Relaxed structures from a DFT study of interstitial H near the interface of Si3N4 on Si(001)

They can include metastable forms and reference structures, such as a clean host or a free molecule. Learned potentials proposed many of the starting structures, and made any amorphous part.

A periodic cell (H37N144Si326, charge -1), relaxed in HSE06:
507
Lattice="11.5491 11.5491 0 -11.5491 11.5491 0 0.5542 0.4135 28.1478" pbc="T T T"
Si -4.992 8.942 0.033
Si 6.557 8.94 0.033
N -4.681 15.081 0.038
N 6.869 15.081 0.038
N -0.136 5.009 0.11
N -5.003 10.63 0.12
N 6.547 10.628 0.12
N -0.137 16.555 0.109
H 0.1 5.98 0.267
H 0.097 17.527 0.265
N -7.504 15.495 0.47
N 4.045 15.493 0.47
N -7.396 11.768 0.573
N 4.153 11.766 0.573
Si -1.841 11.999 0.804
Si 9.708 12.001 0.805
Si -1.622 4.549 0.983
Si -1.833 8.471 0.965
Si -1.623 16.097 0.983
Si -1.832 20.02 0.965
Si 2.49 3.465 1.149
Si 2.49 15.013 1.148
Si -9.003 11.52 1.239
Si 2.546 11.518 1.239
Si -5.904 15.352 1.218
Si 5.646 15.351 1.218
Si 2.821 7.723 1.356
Si -5.909 11.409 1.411
Si 5.641 11.407 1.411
Si 2.818 19.274 1.353
Si -6.337 7.832 1.558
Si 5.215 7.831 1.56
Si -1.583 2.366 2.221
Si -1.583 13.912 2.22
Si 2.129 5.66 2.357
Si -1.774 6.388 2.375
Si 2.129 17.209 2.354
Si -1.774 17.936 2.373
Si -5.659 5.808 2.515
Si -1.915 10.203 2.487
Si 9.634 10.203 2.486
Si -5.659 17.355 2.518
Si -9.383 9.642 2.589
Si 2.166 9.641 2.59
Si -5.561 13.465 2.577
Si 5.99 13.462 2.575
Si -9.279 13.356 2.708
Si 2.271 13.355 2.706
Si -5.832 9.679 2.934
Si 5.719 9.678 2.936
Si 0.185 6.056 3.709
Si -3.516 13.71 3.721
Si 8.034 13.71 3.722
Si 0.186 17.604 3.706
Si 0.204 2.152 3.792
Si -3.671 6.052 3.775
Si 0.1 9.883 3.775
Si 0.203 13.699 3.79
Si -3.668 17.601 3.776
Si 0.101 21.435 3.774
Si 3.971 5.773 3.895
Si 3.971 17.321 3.892
Si -3.725 9.851 3.956
Si 7.828 9.851 3.957
Si -7.403 13.482 4.062
Si 4.148 13.479 4.06
Si -7.706 9.739 4.229
Si 3.844 9.737 4.229
Si -3.623 4.077 5.116
Si 0.183 4.111 5.12
Si -3.617 15.625 5.116
Si 0.182 15.658 5.115
Si 0.168 19.476 5.146
Si 0.166 0.229 5.2
Si -3.695 7.889 5.244
Si 0.169 7.927 5.151
Si 7.856 7.889 5.244
Si -3.66 11.825 5.224
Si 0.165 11.777 5.198
Si 7.897 11.824 5.226
Si 3.951 7.702 5.326
Si -7.503 15.479 5.311
Si 4.048 15.476 5.306
Si 3.952 19.251 5.321
Si -7.544 11.675 5.502
Si 4.007 11.674 5.501
Si -1.728 4.058 6.516
Si -1.722 15.607 6.521
Si 2.063 4.044 6.578
Si -5.618 7.84 6.603
Si 2.023 7.847 6.624
Si 5.935 7.838 6.602
Si -1.743 7.858 6.557
Si -1.748 11.736 6.595
Si 9.809 11.731 6.604
Si -5.523 15.579 6.558
Si 2.063 15.582 6.567
Si 6.02 15.581 6.564
Si -1.739 19.409 6.558
Si 2.023 19.4 6.616
Si -5.536 11.738 6.689
Si 6.019 11.741 6.683
Si -9.536 11.761 6.696
Si 2.013 11.753 6.694
Si -1.738 2.152 7.92
Si -1.736 5.944 7.935
Si -1.752 9.779 7.941
Si -1.739 13.701 7.923
Si -1.737 17.498 7.942
Si 2.038 2.162 7.998
Si -5.582 5.933 7.963
Si 2.054 5.942 7.985
Si -9.482 9.773 7.978
Si -5.579 9.758 7.978
Si 2.066 9.772 7.984
Si 5.978 9.764 7.967
Si 9.806 9.771 7.956
Si -5.573 13.699 7.984
Si 2.038 13.706 7.992
Si 5.976 13.698 7.986
Si -5.58 17.475 7.955
Si 2.054 17.485 7.963
Si -3.662 5.949 9.312
Si 0.151 5.945 9.347
Si 4.023 5.965 9.292
Si -3.666 9.741 9.342
Si 7.884 9.74 9.343
Si -7.532 9.779 9.309
Si 0.146 9.773 9.341
Si 4.033 9.796 9.298
Si -7.537 13.712 9.306
Si -3.642 13.702 9.321
Si 4.007 13.707 9.302
Si 7.909 13.702 9.321
Si -3.663 17.498 9.313
Si 0.163 17.485 9.34
Si 4.008 17.509 9.288
Si 0.131 2.158 9.358
Si 0.137 13.703 9.355
Si 0.167 21.299 9.356
Si -7.536 11.738 10.599
Si -3.659 11.734 10.607
Si 0.174 11.734 10.635
Si 4.008 11.741 10.603
Si 7.889 11.734 10.607
Si 11.718 11.729 10.63
Si -3.67 4.07 10.719
Si 0.165 4.07 10.747
Si 4.003 4.081 10.687
Si -3.689 7.819 10.742
Si 0.119 7.854 10.714
Si 4.063 7.871 10.668
Si -3.67 15.619 10.72
Si 0.167 15.614 10.745
Si 3.997 15.624 10.684
Si -3.673 19.368 10.745
Si 0.179 19.37 10.749
Si 4.009 19.398 10.701
H 2.085 6.116 11.077
Si 2.111 7.558 11.94
Si -5.601 11.773 11.925
Si 5.946 11.768 11.924
Si -1.749 11.67 11.967
Si 2.104 11.707 11.979
Si 9.799 11.675 11.968
Si -9.446 11.759 11.965
Si -5.635 15.634 12.049
Si 5.913 15.634 12.045
Si -1.752 4.072 12.092
Si 2.112 4.136 12.088
Si -5.639 7.829 12.1
Si -1.771 7.797 12.108
Si 5.927 7.837 12.104
Si -1.752 15.621 12.092
Si 2.111 15.619 12.098
Si -1.75 19.334 12.108
Si 2.117 19.378 12.123
Si 2.082 9.72 13.237
Si 2.148 2.127 13.331
Si -5.57 9.87 13.278
Si 5.969 9.87 13.288
Si -1.741 13.607 13.267
Si 2.146 13.631 13.342
Si 9.81 13.611 13.27
Si -5.667 13.675 13.319
Si 5.883 13.673 13.314
Si 2.074 21.404 13.328
Si -1.747 9.762 13.363
Si 9.794 9.76 13.356
Si -1.735 5.922 13.593
Si 5.871 5.914 13.568
Si -1.75 17.467 13.594
Si 2.139 17.474 13.598
Si 5.884 17.461 13.561
Si 2.153 5.904 13.679
Si 4.008 10.007 14.538
Si -3.694 13.57 14.529
Si 7.856 13.57 14.528
Si 0.189 2.025 14.587
Si -7.502 10.021 14.57
Si 0.183 13.565 14.589
Si -3.683 9.742 14.679
Si 7.86 9.742 14.679
Si 0.197 9.768 14.677
Si 0.158 21.329 14.712
Si -7.531 13.74 14.787
Si 4.022 13.729 14.786
Si -3.729 5.846 14.917
Si -3.741 17.395 14.92
Si 0.211 5.92 15.019
Si 0.212 17.469 14.983
Si 4.025 17.469 15.109
Si 4.032 5.92 15.158
Si -3.7 11.723 15.926
Si 7.848 11.723 15.924
Si -7.434 8.217 15.969
Si 4.122 8.229 15.972
Si 0.101 11.707 16.001
Si 11.644 11.729 16.015
Si 0.165 3.782 16.104
Si -3.774 7.869 16.146
Si 7.77 7.87 16.148
Si -7.535 11.829 16.125
Si 4.011 11.808 16.112
Si -3.684 15.287 16.08
Si 0.172 15.333 16.092
Si 7.868 15.288 16.079
Si 0.283 7.991 16.242
Si 0.287 19.526 16.241
Si -7.542 15.346 16.579
Si 3.996 15.346 16.563
H -1.952 9.817 17.145
H 9.622 9.806 17.128
Si -1.752 3.14 17.285
Si -1.806 8.326 17.304
Si -1.853 12.223 17.271
Si 9.686 12.224 17.279
Si -1.749 14.694 17.277
Si -1.806 19.864 17.303
Si 2.353 8.681 17.39
Si -5.52 11.699 17.387
Si 6.024 11.702 17.382
Si -9.557 11.785 17.394
Si 1.992 11.784 17.388
Si 2.353 20.227 17.391
Si -5.644 8.526 17.457
Si 5.903 8.537 17.462
Si -5.379 14.755 17.647
Si 6.17 14.762 17.643
Si 1.816 3.304 17.73
Si 1.813 14.854 17.726
N -5.465 10.127 18.169
N 6.088 10.136 18.175
N -9.437 10.243 18.252
N 2.113 10.247 18.254
N 1.631 1.636 18.477
N 2.772 7.435 18.546
N -5.265 13.093 18.462
N 6.278 13.101 18.456
N 1.629 13.187 18.47
N 2.772 18.982 18.544
N -5.899 7.375 18.735
N 5.651 7.383 18.741
H -5.174 6.668 18.8
H 6.377 6.677 18.804
N -1.738 3.987 18.874
N 1.344 4.518 18.943
H 0.039 7.193 18.885
H -4.722 10.089 18.874
H 6.834 10.102 18.877
N -1.737 15.535 18.87
N -4.893 15.876 18.944
N 6.654 15.879 18.943
N 1.343 16.068 18.939
H 0.04 18.742 18.884
N 4.024 5.099 19.435
Si 4.178 6.834 19.405
N -0.407 9.884 19.435
Si 9.942 11.148 19.391
Si -1.606 11.15 19.387
N 4.023 16.646 19.434
Si 4.177 18.38 19.405
N -0.406 21.431 19.435
Si 1.36 7.336 19.532
Si 1.36 18.882 19.533
Si -1.716 8.712 19.613
Si -1.715 20.259 19.613
Si -3.316 4.063 19.668
Si -3.315 15.61 19.667
Si -0.212 4.239 19.755
Si 1.255 10.149 19.783
Si -0.212 15.788 19.754
Si 1.255 21.696 19.785
Si 0.794 1.362 20.04
Si 0.795 12.912 20.036
N -2.781 10.075 20.122
N 8.769 10.071 20.121
N -0.863 12.412 20.214
N 10.685 12.409 20.218
Si -5.127 13.242 20.216
Si 6.42 13.244 20.212
Si -6.171 15.851 20.186
Si 5.377 15.85 20.186
Si 2.477 4.897 20.259
Si 2.476 16.443 20.259
H -1.482 13.192 20.401
H 10.067 13.189 20.407
N 1.639 8.732 20.547
N 1.641 20.279 20.546
N -3.718 14.171 20.616
N 7.828 14.173 20.615
N 0.511 2.918 20.655
N -6.436 14.257 20.705
N 5.111 14.257 20.704
N 0.514 14.468 20.653
N 1.745 6.333 20.813
N -9.942 11.532 20.801
N 1.607 11.535 20.799
N 1.746 17.88 20.812
H -7.54 10.243 20.886
H 4.009 10.242 20.885
N -2.239 7.763 20.99
H -5.4 8.684 21.031
H 6.151 8.686 21.028
N -2.238 19.31 20.989
N -3.148 5.048 21.082
N -3.146 16.596 21.081
N 4.155 7.168 21.182
N 4.156 18.717 21.181
N -0.594 5.058 21.267
N -0.592 16.606 21.265
Si 2.579 7.72 21.526
N -5.547 12.12 21.509
N 6.002 12.12 21.506
Si 2.58 19.267 21.527
H -5.021 5.787 21.599
Si -3.181 9.221 21.597
Si 8.368 9.219 21.597
H -5.022 17.338 21.599
Si -1.945 6.149 21.682
N -4.908 9.235 21.731
N 6.641 9.235 21.731
N -5.762 16.654 21.661
N 5.787 16.653 21.66
Si -1.944 17.697 21.682
N 3.097 4.377 21.808
N 3.097 15.925 21.808
N -7.546 10.405 21.892
N 4.003 10.405 21.891
Si -0.294 3.481 22.039
Si -0.292 15.029 22.038
Si -3.235 15.138 21.989
Si 8.313 15.138 21.989
Si 4.289 5.701 22.205
Si -8.886 11.478 22.225
Si 2.662 11.478 22.224
Si -6.655 13.346 22.158
Si 4.895 13.345 22.158
Si 4.289 17.249 22.205
Si -5.833 10.582 22.292
Si 5.715 10.582 22.291
N -1.758 2.767 22.374
N -8.369 13.127 22.361
N 3.181 13.127 22.361
N -1.756 14.317 22.375
H 0.053 8.731 22.469
H 0.053 20.283 22.473
Si 2.511 3.11 22.83
H -0.525 11.576 22.808
H 11.024 11.577 22.809
Si 2.513 14.657 22.83
N -0.235 7.955 23.05
N 2.415 8.079 23.113
N -0.235 19.504 23.05
N 2.415 19.628 23.113
N 0.829 3.047 23.214
N -2.569 9.542 23.229
N 8.98 9.541 23.229
N 0.83 14.596 23.213
N -2.263 6.419 23.416
N -2.261 17.967 23.416
N -3.539 15.355 23.701
N 8.01 15.356 23.701
Si -1.726 8.084 23.824
N -9.451 10.845 23.799
N 2.097 10.845 23.798
N -0.656 11.531 23.817
N 10.894 11.532 23.817
N -6.103 13.577 23.819
N 5.447 13.576 23.819
Si -1.725 19.632 23.825
N 4.226 5.941 23.913
Si 1.113 7.427 23.937
N -3.318 12.493 23.868
N 8.231 12.493 23.869
Si -2.43 13.961 23.899
Si 9.118 13.961 23.9
N 4.226 17.49 23.912
Si 1.114 18.976 23.938
N -5.483 10.819 24.004
N 6.066 10.819 24.003
N 1.371 5.788 24.106
N 1.372 17.337 24.105
H 4.43 7.929 24.243
Si -2.315 11.079 24.184
Si 9.234 11.078 24.184
H 4.432 19.479 24.242
Si 2.668 9.256 24.307
Si 2.669 20.805 24.308
N 3.086 3.522 24.373
Si -4.954 12.427 24.448
Si 6.595 12.426 24.448
N 3.087 15.07 24.373
Si -3.15 5.323 24.477
H 0.614 5.274 24.544
H 0.614 16.823 24.542
Si -3.15 16.871 24.477
Si 2.839 5.196 24.748
N -7.248 8.831 24.69
N 4.3 8.831 24.689
Si 2.839 16.744 24.748
Si 0.45 2.75 24.838
Si 0.804 11.545 24.772
Si 0.45 14.297 24.838
Si 0.804 23.095 24.772
N -4.503 6.287 24.892
N -4.502 17.835 24.892
Si 5.496 5.634 25.018
Si 5.495 17.183 25.018
N -1.257 2.523 25.064
N -1.257 14.071 25.064
Si -7.081 14.335 25.069
Si 4.47 14.334 25.069
N 1.405 8.444 25.319
Si -5.985 9.769 25.286
Si 5.564 9.768 25.285
N 1.406 19.993 25.32
N 1.301 1.488 25.534
N -1.449 8.402 25.548
N 1.302 13.036 25.533
N -1.448 19.95 25.549
N -6.316 15.683 25.79
N 5.234 15.683 25.79
N 0.407 4.085 25.908
N -2.742 10.831 25.857
N 8.808 10.831 25.857
N 0.407 15.632 25.907
N -2.428 4.887 26.011
N -2.427 16.434 26.011
N 0.344 10.721 26.145
N 0.345 22.27 26.145
N 6.579 12.549 26.19
N -4.97 12.55 26.191
Si -1.235 3.725 26.25
N -4.564 8.832 26.282
N 6.986 8.831 26.282
Si 0.113 9.046 26.254
N -7.619 13.269 26.314
N 3.931 13.269 26.314
Si -1.234 15.273 26.25
Si 0.114 20.595 26.254
Si -4.777 7.066 26.444
Si 6.773 7.066 26.444
Si -2.728 9.221 26.354
Si 8.821 9.22 26.354
N 2.82 5.332 26.489
N -6.79 10.57 26.525
N 4.759 10.569 26.525
N 2.82 16.88 26.49
N 5.197 6.511 26.564
N 5.196 18.06 26.564
Si -9.235 13.262 26.943
Si 2.315 13.261 26.942
H -7.509 10.03 26.985
H 4.04 10.03 26.985
Si -3.548 11.93 27.036
Si 8.001 11.929 27.036
Si -6.506 12.173 27.003
Si 5.043 12.172 27.003
Si 4.445 5.056 27.071
Si 4.446 16.604 27.071
Si 1.427 4.567 27.166
Si 1.427 16.114 27.165
H -1.297 3.242 27.631
H -1.295 14.79 27.631
Si -2.96 5.082 27.68
N -3.757 6.58 27.692
Si -2.96 16.63 27.68
N -3.756 18.128 27.692
Si 0.446 11.078 27.824
Si 0.446 22.627 27.824
N 2.075 3.178 27.941
N -2.518 12.865 27.908
N 9.031 12.864 27.908
N 2.075 14.725 27.941
N 0.047 9.256 28.019
N -9.515 11.884 27.999
N 2.034 11.883 27.999
N 0.048 20.805 28.019
H -3.165 7.313 28.07
H 2.995 8.321 28.074
N -2.71 8.995 28.061
N 8.84 8.994 28.061
H -3.79 14.527 28.131
H 7.761 14.528 28.132
H -3.164 18.861 28.07
H 2.989 19.873 28.072
